Relaxed structures from a DFT study of these cases:
- Al on Ga's site with added F near the interface of amorphous Al2O3 on amorphous InGaZnO4
- Al on Ga's site near the interface of amorphous Al2O3 on amorphous InGaZnO4

They can include metastable forms and reference structures, such as a clean host or a free molecule. Learned potentials proposed many of the starting structures, and made any amorphous part.

A periodic cell (Al53Ga19In20O158Zn20, charge +2), relaxed in r2SCAN:
270
Lattice="11 0 0 0 11 0 0 0 25.6374" pbc="T T T"
O 7.583 9.477 0.248
Ga 8.296 3.727 0.306
O 0.27 9.91 0.258
In 2.586 3.946 0.508
Zn 6.914 0.239 0.659
Zn 3.54 0.526 0.665
O 5.71 7.188 0.66
Ga 5.708 5.304 1.073
O 8.994 5.302 1.066
In 10.963 6.133 1.133
In 3.591 7.514 1.091
O 1.401 7.711 1.135
In 9.416 9.077 1.078
O 5.866 3.222 1.18
O 3.855 5.38 1.35
O 3.095 2.182 1.645
O 9.072 2.638 1.617
Zn 10.976 2.884 1.634
O 3.354 9.819 1.629
O 0.415 0.964 1.764
Zn 1.477 9.632 1.832
O 0.935 4.458 2.172
O 5.849 0.267 2.366
O 9.665 7.511 2.545
Ga 5.818 2.097 2.564
O 8.834 10.548 2.557
O 6.434 5.564 2.868
Zn 8.479 5.774 2.908
Ga 10.404 0.298 3.129
O 4.359 7.71 3.103
Ga 2.873 2.002 3.437
Zn 8.87 2.84 3.517
O 0.43 9.709 3.5
In 4.328 9.89 3.498
O 1.101 6.714 3.715
O 7.162 2.083 3.845
O 4.621 2.688 3.883
Zn 5.012 4.699 3.942
Ga 1.352 4.869 3.944
Ga 10.768 7.957 3.968
O 9.384 4.53 4.228
In 7.445 10.913 4.191
O 2.968 0.373 4.255
Zn 2.92 7.123 4.262
In 6.107 7.335 4.294
O 1.677 3 4.372
O 6.065 9.402 4.524
O 10.113 1.435 4.551
O 3.235 5.191 4.561
O 7.991 6.926 5.048
Zn 1.626 10.136 5.004
O 3.013 8.821 5.153
Ga 5.78 2.423 5.459
O 6.198 4.236 5.533
Zn 0.112 2.912 5.628
O 8.766 10.089 5.659
O 10.755 8.146 5.778
O 0.843 4.877 5.864
In 8.352 5.007 5.934
O 6.675 0.936 5.988
O 5.137 6.797 6.14
In 2.776 4.009 6.295
O 4.151 2.343 6.539
In 9.832 0.512 6.674
Zn 0.378 6.523 6.701
In 8.761 8.226 6.665
O 0.925 10.729 6.739
Zn 2.744 0.884 6.941
In 3.986 8.286 6.921
O 9.749 2.606 7.074
O 1.517 2.518 7.169
Zn 5.74 5.319 7.283
O 4.258 10.389 7.292
O 9.509 6.263 7.358
O 1.871 7.609 7.62
In 6.471 10.792 7.652
O 7.504 4.466 7.777
O 7.042 8.765 7.826
Ga 0.874 9.197 7.802
O 3.977 4.508 8.03
O 8.446 0.405 8.347
Ga 4.354 2.601 8.451
In 8.081 2.572 8.508
O 10.185 8.918 8.479
O 6.057 1.924 8.598
In 0.267 3.05 8.776
O 3.264 1.115 9.028
Zn 8.688 5.506 8.987
O 4.28 8.353 9.073
Ga 3.832 10.217 9.139
O 5.901 5.934 9.342
O 1.966 9.705 9.335
O 10.872 1.111 9.483
Zn 2.312 7.628 9.618
In 6.377 7.913 9.608
O 9.493 3.832 9.652
Ga 4.324 5.163 9.81
O 5.614 10.698 9.839
Zn 1.565 0.487 10
O 1.709 3.975 9.994
Ga 10.077 7.981 10.08
O 8.433 7.061 10.174
O 4.457 3.34 10.321
In 9.261 0.152 10.367
O 0.574 6.978 10.421
Zn 5.952 1.683 10.599
O 7.912 1.75 10.64
O 3.374 6.406 10.816
O 6.294 9.761 10.758
Ga 2.814 2.971 11.178
O 9.838 9.398 11.293
O 2.091 1.364 11.61
In 1.137 5.334 11.629
In 9.135 3.02 11.711
O 3.588 9.224 11.889
Zn 7.841 6.459 11.987
Al 4.135 7.479 12.05
O 5.9 7.42 12.235
O 5.133 1.285 12.274
O 10.928 3.696 12.283
O 8.037 4.659 12.399
Zn 5.086 10.373 12.404
O 2.785 4.22 12.497
O 10.038 1.017 12.575
Ga 0.867 1.213 12.969
Ga 9.856 9.03 13.128
O 8.372 7.871 13.245
Ga 2.329 9.093 13.326
O 0.576 8.291 13.416
O 3.252 7.272 13.517
Ga 5.91 2.087 13.688
O 7.758 2.259 13.731
O 0.548 5.634 13.653
Ga 6.65 8.245 13.825
O 1.57 10.746 13.846
O 5.792 3.907 13.937
Zn 3.935 4.452 13.905
O 6.213 10.046 14.006
Al 0.04 4.006 14.095
Al 7.701 4.138 14.055
O 0.895 2.446 14.292
O 9.547 10.007 14.635
Al 0.62 7.01 14.667
In 9.262 1.105 14.754
O 9.393 3.835 14.833
O 7.433 5.644 15.026
O 3.128 9.225 15.078
O 5.298 1.429 15.338
O 5.684 7.575 15.305
O 4.077 5.696 15.448
Al 3.613 7.495 15.358
O 10.188 7.269 15.639
Al 1.964 10.446 15.623
Al 6.148 10.875 15.605
O 3.091 3.424 15.704
O 1.936 6.785 15.77
Al 5.801 5.717 15.864
Al 1.341 2.488 16.048
O 0.672 4.25 16.005
Al 2.382 5.063 16.141
Al 8.628 6.514 16.075
Al 9.825 9.011 16.132
O 7.769 0.326 16.162
O 2.259 1.017 16.271
O 8.148 8.271 16.336
O 0.504 9.666 16.345
O 10.494 1.881 16.427
Al 4.588 2.734 16.411
Al 9.75 3.558 16.672
O 5.746 4.081 16.733
O 5.51 9.746 16.783
Al 6.495 8.22 16.963
O 8.045 2.799 17.232
O 8.9 5.138 17.183
O 3.924 7.668 17.315
O 6.643 6.376 17.394
Al 7.255 4.319 17.64
Al 7.855 1.132 17.747
O 2.732 10.182 17.672
O 4.268 1.955 17.926
O 2.492 5.193 17.887
Al 4.181 9.314 17.864
O 1.513 2.587 18.017
Al 2.616 1.057 18.139
Al 0.996 9.587 18.059
Al 2.714 6.871 18.368
O 10.294 3.505 18.485
O 10.152 9.095 18.467
O 6.452 0.528 18.635
Al 10.857 1.783 18.648
O 1.358 7.956 18.569
O 9.3 0.793 18.709
Al 1.13 4.288 18.688
O 6.729 8.5 18.725
O 0.859 0.209 18.805
O 0.099 5.741 18.875
Al 9.437 5.047 19.223
Al 7.191 6.786 19.172
O 7.463 4.737 19.343
O 8.931 6.841 19.319
Al 10.684 7.436 19.262
Al 5.099 1.517 19.477
O 4.535 9.344 19.64
Al 9.458 10.286 19.625
Al 6.362 9.97 19.807
O 3.32 0.891 19.879
O 3.442 6.73 19.969
O 0.435 1.918 20.427
O 1.862 4.23 20.366
O 5.935 6.384 20.363
O 5.976 2.804 20.452
O 7.982 10.178 20.504
Al 0.965 0.195 20.702
Al 6.139 4.62 20.809
Al 4.831 7.76 20.762
O 2.058 9.758 20.84
O 5.552 0.356 20.88
O 9.765 4.712 20.943
O 0.1 7.477 20.99
O 10.44 10.351 21.048
Al 3.744 10.476 20.951
Al 2.936 5.465 21.087
Al 1.278 2.979 21.497
O 6.192 8.783 21.459
O 4.368 4.566 21.651
Al 6.593 1.661 21.819
Al 0.044 5.786 21.82
Al 1.657 8.173 21.774
O 3.601 8.246 22.02
Al 7.587 9.615 22.137
O 8.261 2.338 22.246
O 1.807 6.279 22.171
O 7.186 4.852 22.309
Al 8.872 4.19 22.398
O 0.983 0.481 22.512
O 2.679 2.452 22.515
O 0.41 3.962 22.642
O 3.855 10.93 22.761
Al 4.133 3.361 22.93
Al 10.598 10.239 22.855
O 6.984 0.104 23.005
O 9.059 9.076 22.983
O 5.602 2.39 23.131
O 9.778 5.939 23.096
Al 2.451 0.843 23.308
O 0.765 8.867 23.274
O 5.027 6.445 23.606
Al 4.147 7.917 23.645
Al 6.58 5.763 23.715
Al 5.343 10.835 23.738
Al 9.278 7.464 23.769
Al 8.699 1.71 23.866
O 9.996 0.52 24.183
O 9.309 3.529 24.21
O 7.582 7.169 24.202
Al 0.097 3.919 24.34
O 5.369 9.131 24.256
O 4.062 3.475 24.699
O 2.837 8.066 24.783
O 2.13 0.513 24.967
Al 5.715 2.647 25.024
Al 1.049 8.403 25.012
O 6.693 4.606 25.101
O 5.191 0.808 25.235
O 7.499 1.944 25.179
O 1.015 5.132 25.207
O 10.273 7.665 25.233
Al 6.565 8.227 25.208
O 0.575 2.562 25.357
Al 0.429 0.735 25.512

A periodic cell (Al53Ga19In20O158Zn20, charge +1, net moment 1 μB), relaxed in r2SCAN:
270
Lattice="11 0 0 0 11 0 0 0 25.6374" pbc="T T T"
O 7.587 9.473 0.248
Ga 8.306 3.751 0.313
O 0.289 9.915 0.264
In 2.592 3.953 0.492
Zn 6.933 0.244 0.659
Zn 3.553 0.535 0.68
O 5.713 7.184 0.66
Ga 5.712 5.301 1.076
O 8.979 5.328 1.095
In 10.957 6.141 1.149
In 3.59 7.509 1.101
O 1.403 7.712 1.139
In 9.427 9.082 1.074
O 5.868 3.229 1.174
O 3.858 5.379 1.337
O 3.098 2.203 1.638
O 9.106 2.657 1.596
Zn 0.01 2.898 1.641
O 3.369 9.81 1.611
O 0.438 0.976 1.759
Zn 1.492 9.63 1.847
O 0.942 4.487 2.185
O 5.857 0.284 2.355
O 8.851 10.576 2.509
Ga 5.832 2.116 2.57
O 9.683 7.531 2.559
O 6.428 5.557 2.869
Zn 8.483 5.804 2.956
Ga 10.421 0.3 3.115
O 4.328 7.702 3.111
Ga 2.864 2.025 3.433
Zn 8.887 2.864 3.494
O 0.452 9.725 3.518
In 4.331 9.886 3.49
O 1.125 6.749 3.744
O 7.191 2.103 3.818
O 4.619 2.697 3.88
Zn 5.012 4.706 3.96
Ga 1.374 4.898 3.959
Ga 10.778 7.979 3.99
In 7.432 10.922 4.133
O 2.96 0.37 4.176
O 9.404 4.533 4.249
In 6.091 7.322 4.286
O 1.671 3.022 4.372
Zn 2.936 7.145 4.35
O 10.134 1.456 4.517
O 6.086 9.381 4.459
O 3.242 5.199 4.585
O 7.977 6.891 5.03
Zn 1.667 10.168 5.029
O 3.06 8.86 5.204
Ga 5.727 2.429 5.476
O 6.195 4.23 5.541
Zn 0.101 2.977 5.636
O 8.772 10.077 5.564
O 10.718 8.157 5.797
O 6.543 0.875 5.881
O 0.858 4.917 5.879
In 8.35 4.976 5.959
O 5.107 6.812 6.124
In 2.774 4.038 6.346
In 9.82 0.542 6.555
O 4.124 2.357 6.576
In 8.71 8.239 6.649
Zn 0.35 6.547 6.731
O 0.912 10.749 6.742
O 9.72 2.631 7.037
In 4.029 8.319 6.993
Zn 2.685 0.922 7.072
O 1.473 2.544 7.163
Zn 5.759 5.381 7.297
O 9.467 6.276 7.359
O 4.244 10.423 7.389
O 1.853 7.643 7.623
In 6.41 10.801 7.599
O 7.479 4.434 7.798
O 6.962 8.772 7.786
Ga 0.869 9.234 7.838
O 4.018 4.54 8.034
O 8.405 0.42 8.153
In 8.071 2.547 8.522
Ga 4.375 2.605 8.5
O 10.175 8.954 8.53
O 6.041 1.793 8.599
In 0.256 2.986 8.817
Zn 8.666 5.489 9.004
O 3.19 1.189 9.071
O 4.282 8.362 9.127
O 5.959 6.048 9.313
Ga 3.849 10.269 9.259
O 1.97 9.728 9.354
O 10.774 1.063 9.538
Zn 2.342 7.617 9.606
O 9.491 3.805 9.654
In 6.418 8.053 9.74
Ga 4.422 5.202 9.803
O 1.749 3.838 10.01
Zn 1.471 0.455 10.076
Ga 10.174 7.947 10.116
In 9.116 10.906 10.117
O 8.556 7.019 10.207
O 4.533 3.384 10.3
O 5.332 10.592 10.328
O 0.644 6.897 10.397
Zn 5.993 1.474 10.63
O 7.933 1.666 10.579
O 7.478 9.648 10.69
O 3.392 6.375 10.803
Ga 2.944 2.877 11.213
O 10.113 9.413 11.294
In 1.169 5.212 11.585
O 2.086 1.311 11.657
In 9.152 2.888 11.703
Zn 8.095 6.435 12.018
Al 4.107 7.507 12.002
O 5.871 7.632 12.017
O 3.42 9.175 11.982
O 4.957 1.507 12.293
O 10.948 3.602 12.278
Zn 4.893 10.537 12.304
O 8.124 4.626 12.375
O 2.811 4.154 12.508
O 10.016 1.071 12.757
Ga 0.855 1.277 13.02
Ga 9.861 9.087 13.091
O 8.355 7.934 13.199
Ga 2.178 9.197 13.335
O 3.538 6.966 13.525
O 0.566 8.258 13.452
O 0.501 5.604 13.603
Ga 5.77 2.293 13.695
O 7.631 2.304 13.716
Zn 3.998 4.971 13.677
Ga 6.592 8.337 13.659
O 6.08 10.114 13.889
O 1.501 10.793 13.941
O 5.784 4.138 13.981
Al 7.762 4.139 14.031
Al 0.06 3.971 14.084
O 1 2.497 14.332
O 9.541 10.017 14.615
Al 0.597 6.943 14.667
In 9.218 1.158 14.77
O 9.422 3.703 14.823
O 7.556 5.628 15.013
O 3.057 9.127 15.01
O 5.746 7.562 15.2
O 5.251 1.491 15.314
Al 3.663 7.437 15.345
Al 6.095 10.92 15.508
O 4.123 5.666 15.596
O 10.181 7.231 15.648
O 1.964 6.727 15.699
Al 1.973 10.405 15.694
O 3.059 3.404 15.832
Al 5.878 5.61 15.753
Al 9.836 8.991 16.046
O 7.717 0.339 16.108
Al 1.4 2.491 16.083
O 0.644 4.254 16.059
Al 2.421 5.036 16.172
Al 8.608 6.523 16.163
O 2.276 0.989 16.309
Al 4.572 2.748 16.444
O 8.188 8.309 16.371
O 0.486 9.632 16.383
O 10.55 1.853 16.479
Al 9.831 3.548 16.678
O 5.811 4.031 16.734
O 5.492 9.756 16.695
Al 6.495 8.226 16.875
O 8.104 2.746 17.238
O 8.936 5.095 17.197
O 6.725 6.38 17.305
O 3.951 7.671 17.304
Al 7.308 4.25 17.632
O 2.735 10.13 17.647
Al 7.86 1.083 17.725
O 2.484 5.204 17.92
Al 4.218 9.312 17.851
O 4.29 1.929 17.951
O 1.538 2.574 18.056
Al 0.986 9.552 18.097
Al 2.625 1.041 18.158
Al 2.753 6.871 18.374
O 10.315 3.488 18.515
O 6.461 0.488 18.634
Al 10.868 1.757 18.613
O 1.38 7.921 18.583
O 10.203 9.074 18.583
O 9.306 0.749 18.695
Al 1.132 4.277 18.702
O 6.682 8.492 18.669
O 0.887 0.192 18.818
O 0.099 5.726 18.919
Al 7.184 6.784 19.11
Al 9.44 5.029 19.225
O 7.465 4.71 19.326
O 8.922 6.827 19.296
Al 10.69 7.42 19.289
Al 5.116 1.488 19.488
O 4.536 9.335 19.64
Al 9.47 10.277 19.657
Al 6.368 9.947 19.796
O 3.332 0.858 19.893
O 3.464 6.723 19.981
O 5.95 6.372 20.325
O 0.438 1.905 20.431
O 1.871 4.221 20.382
O 5.992 2.782 20.457
O 7.984 10.139 20.503
Al 0.967 0.194 20.715
Al 6.158 4.61 20.786
Al 4.845 7.742 20.758
O 2.044 9.742 20.849
O 5.571 0.334 20.887
O 9.755 4.709 20.956
O 0.09 7.467 21.021
Al 3.742 10.439 20.964
Al 2.946 5.455 21.087
O 10.43 10.382 21.089
Al 1.283 2.965 21.498
O 6.203 8.754 21.457
O 4.385 4.559 21.641
Al 6.605 1.643 21.824
Al 0.05 5.771 21.826
Al 1.653 8.165 21.784
O 3.614 8.261 22.016
Al 7.59 9.597 22.14
O 1.821 6.276 22.172
O 8.269 2.331 22.261
O 7.187 4.848 22.303
Al 8.869 4.183 22.404
O 0.999 0.481 22.529
O 2.693 2.45 22.515
O 0.421 3.958 22.644
O 3.864 10.923 22.767
Al 4.15 3.356 22.92
Al 10.606 10.245 22.877
O 6.992 0.088 23.009
O 9.064 9.072 22.997
O 5.613 2.378 23.132
O 9.791 5.929 23.114
Al 2.469 0.847 23.315
O 0.771 8.866 23.287
O 5.03 6.445 23.59
Al 4.152 7.917 23.643
Al 6.583 5.761 23.707
Al 5.351 10.831 23.743
Al 9.286 7.459 23.773
Al 8.713 1.715 23.882
O 10.008 0.525 24.201
O 9.315 3.532 24.219
O 7.585 7.165 24.199
Al 0.102 3.93 24.341
O 5.375 9.126 24.258
O 4.075 3.481 24.687
O 2.843 8.054 24.783
O 2.149 0.522 24.974
Al 5.723 2.644 25.023
Al 1.059 8.402 25.022
O 6.704 4.609 25.095
O 5.198 0.809 25.235
O 7.505 1.943 25.185
O 1.01 5.145 25.213
O 10.277 7.668 25.24
Al 6.571 8.223 25.211
O 0.596 2.574 25.353
Al 0.45 0.743 25.52

A periodic cell (Al53Ga19In20O158Zn20), relaxed in r2SCAN:
270
Lattice="11 0 0 0 11 0 0 0 25.6374" pbc="T T T"
O 7.593 9.483 0.23
O 0.284 9.918 0.249
Ga 8.301 3.727 0.306
In 2.576 3.94 0.506
O 5.723 7.183 0.649
Zn 6.921 0.241 0.666
Zn 3.554 0.535 0.672
Ga 5.704 5.296 1.065
O 9.005 5.301 1.054
In 3.595 7.513 1.068
O 1.408 7.718 1.124
In 9.427 9.092 1.071
O 5.857 3.211 1.177
In 10.977 6.133 1.154
O 3.851 5.382 1.314
O 3.083 2.19 1.638
O 9.059 2.636 1.614
Zn 10.961 2.879 1.637
O 3.365 9.802 1.579
O 0.403 0.963 1.756
Zn 1.492 9.643 1.835
O 0.941 4.435 2.171
O 5.825 0.273 2.327
O 9.671 7.512 2.509
O 8.832 10.555 2.542
Ga 5.829 2.091 2.573
O 6.428 5.541 2.838
Zn 8.475 5.778 2.904
Ga 10.406 0.288 3.139
O 4.355 7.694 3.062
Ga 2.869 1.999 3.433
Zn 8.89 2.813 3.533
O 0.433 9.7 3.484
In 4.325 9.876 3.464
O 1.095 6.685 3.659
O 7.176 2.052 3.844
O 4.62 2.657 3.886
Zn 5.004 4.681 3.936
Ga 10.773 7.939 3.938
Ga 1.321 4.843 3.964
O 2.935 0.336 4.154
O 9.414 4.527 4.182
Zn 2.923 7.086 4.229
In 6.112 7.325 4.241
In 7.463 10.912 4.224
O 1.667 2.973 4.388
O 6.083 9.391 4.447
O 10.122 1.437 4.543
O 3.216 5.156 4.531
O 7.995 6.893 4.977
Zn 1.626 10.138 5.016
O 3 8.808 5.072
Ga 5.767 2.401 5.492
O 6.203 4.216 5.47
O 8.819 10.095 5.627
Zn 0.155 2.864 5.693
O 10.715 8.1 5.725
O 0.845 4.878 5.875
In 8.403 4.99 5.905
O 6.664 0.907 6.013
O 5.086 6.792 6.026
In 2.795 4.001 6.31
O 4.163 2.322 6.567
In 8.755 8.224 6.632
In 9.849 0.481 6.735
Zn 0.352 6.533 6.726
O 0.944 10.736 6.74
In 3.955 8.29 6.858
Zn 2.758 0.879 7.044
O 9.788 2.58 7.098
O 1.546 2.548 7.239
Zn 5.775 5.341 7.169
O 9.462 6.263 7.343
O 4.2 10.376 7.27
O 1.829 7.646 7.562
O 7.517 4.362 7.675
O 7.029 8.751 7.743
In 6.44 10.788 7.724
Ga 0.912 9.254 7.891
O 4.05 4.504 7.96
O 8.472 0.397 8.375
O 10.177 8.986 8.434
In 8.083 2.541 8.526
Ga 4.391 2.604 8.521
O 6.068 1.861 8.65
In 0.273 3.121 8.847
Zn 8.51 5.524 8.958
O 4.197 8.269 8.954
O 3.335 1.1 9.052
O 6.059 5.98 9.119
Ga 3.905 10.161 9.176
O 1.988 9.739 9.384
O 10.974 1.131 9.47
O 9.433 3.863 9.646
Zn 2.275 7.503 9.553
In 6.285 8.049 9.577
Ga 4.514 5.204 9.683
O 5.694 10.358 9.803
Zn 1.692 0.564 10.042
Ga 10.009 7.995 10.011
O 1.649 4.109 10.059
O 8.389 7.095 10.112
O 0.468 6.933 10.208
O 4.439 3.435 10.308
In 9.378 0.232 10.413
Zn 6.04 1.209 10.559
O 7.928 1.745 10.65
O 3.502 6.348 10.621
Ga 2.815 3.192 11.233
O 9.625 9.367 11.265
O 2.154 1.527 11.629
O 5.865 7.718 11.619
In 9.098 3.119 11.697
In 1.155 5.554 11.715
Zn 7.697 6.571 11.892
Al 3.966 7.556 11.905
O 3.522 9.36 11.863
O 5.123 1.348 12.231
O 10.985 3.564 12.287
O 8.076 4.798 12.426
O 2.213 7.324 12.44
O 9.995 0.999 12.481
O 2.766 4.363 12.64
Zn 4.656 10.581 12.668
Ga 0.802 1.335 12.854
Ga 1.98 9.045 13.077
Ga 9.498 9.061 13.109
O 8.022 7.919 13.292
O 0.177 8.401 13.533
Ga 5.867 2.217 13.622
Zn 4.208 5.069 13.607
O 0.117 5.649 13.578
O 4.511 7.165 13.564
O 7.723 2.324 13.655
Ga 6.206 8.178 13.723
O 1.487 10.768 13.678
O 5.817 4.029 13.888
O 5.962 10.033 14.026
Al 10.982 3.975 14.089
Al 7.699 4.213 14.057
O 0.728 2.347 14.351
Al 0.478 6.994 14.566
O 9.387 10.099 14.622
In 9.236 1.212 14.75
O 9.344 3.733 14.873
O 2.957 9.095 14.85
O 7.451 5.639 15.134
O 5.264 1.506 15.265
Al 3.684 7.485 15.327
O 1.982 6.68 15.387
Al 1.873 10.413 15.428
O 5.756 7.618 15.539
O 4.118 5.675 15.555
Al 6.079 10.932 15.58
O 10.187 7.246 15.728
O 3.027 3.374 15.764
O 0.641 4.243 15.95
Al 1.362 2.467 16.045
Al 2.4 5.033 16.043
Al 5.826 5.763 15.984
Al 9.823 9.023 16.005
O 7.688 0.423 16.138
O 2.212 0.929 16.21
Al 8.612 6.549 16.19
O 0.463 9.687 16.311
Al 4.569 2.779 16.389
O 10.491 1.873 16.539
O 8.22 8.331 16.462
Al 9.77 3.567 16.701
O 5.756 4.09 16.799
O 5.495 9.82 16.83
Al 6.563 8.324 17.006
O 8.067 2.822 17.297
O 8.946 5.142 17.25
O 3.826 7.702 17.28
O 6.733 6.373 17.484
Al 7.277 4.336 17.687
O 2.723 10.173 17.709
Al 7.848 1.146 17.751
O 2.419 5.239 17.804
O 4.28 1.909 17.879
Al 4.165 9.316 17.874
O 1.543 2.572 17.996
Al 0.975 9.598 18.03
Al 2.615 1.023 18.092
Al 2.688 6.873 18.361
O 10.345 3.527 18.509
O 1.342 7.957 18.538
Al 10.859 1.774 18.585
O 10.194 9.115 18.575
O 6.468 0.539 18.674
O 9.284 0.797 18.726
Al 1.141 4.284 18.673
O 0.854 0.213 18.8
O 6.728 8.522 18.773
O 0.131 5.752 18.969
Al 9.464 5.054 19.245
Al 7.216 6.808 19.218
Al 10.694 7.464 19.293
O 7.485 4.729 19.402
O 8.95 6.849 19.369
Al 5.088 1.522 19.457
O 4.536 9.344 19.656
Al 9.46 10.309 19.657
Al 6.362 9.998 19.831
O 3.324 0.899 19.863
O 3.459 6.721 19.94
O 1.918 4.211 20.337
O 0.446 1.928 20.411
O 5.958 2.808 20.45
O 5.946 6.396 20.389
O 7.981 10.191 20.533
Al 0.96 0.212 20.694
Al 6.154 4.623 20.811
Al 4.835 7.772 20.758
O 5.538 0.365 20.893
O 2.056 9.771 20.853
Al 3.737 10.495 20.942
O 9.773 4.702 20.968
O 0.101 7.504 21.026
Al 2.951 5.466 21.07
O 10.431 10.394 21.084
Al 1.302 2.98 21.475
O 6.189 8.791 21.486
O 4.382 4.582 21.657
Al 6.584 1.664 21.811
Al 0.052 5.79 21.817
Al 1.659 8.185 21.784
O 3.599 8.228 22.015
O 1.818 6.277 22.148
O 8.255 2.335 22.24
Al 7.593 9.617 22.156
O 7.19 4.851 22.32
Al 8.866 4.179 22.4
O 0.993 0.501 22.517
O 2.704 2.45 22.499
O 0.458 3.969 22.637
O 3.854 10.921 22.763
Al 4.142 3.371 22.927
Al 10.61 10.257 22.868
O 6.987 0.108 23.015
O 9.067 9.079 22.997
O 5.61 2.401 23.129
O 9.8 5.939 23.109
Al 2.462 0.854 23.308
O 0.777 8.885 23.283
O 5.033 6.442 23.616
Al 4.154 7.911 23.638
Al 6.587 5.762 23.722
Al 5.343 10.828 23.735
Al 9.291 7.465 23.773
Al 8.694 1.706 23.859
O 9.997 0.527 24.187
O 9.315 3.526 24.192
O 7.591 7.169 24.196
Al 0.103 3.932 24.328
O 5.37 9.126 24.257
O 4.061 3.475 24.694
O 2.836 8.054 24.763
O 2.141 0.535 24.968
Al 5.713 2.641 25.023
Al 1.053 8.406 25.015
O 6.698 4.602 25.101
O 5.192 0.81 25.22
O 7.501 1.947 25.173
O 1.014 5.141 25.208
O 10.282 7.672 25.233
Al 6.574 8.227 25.205
O 0.571 2.574 25.351
Al 0.438 0.746 25.516
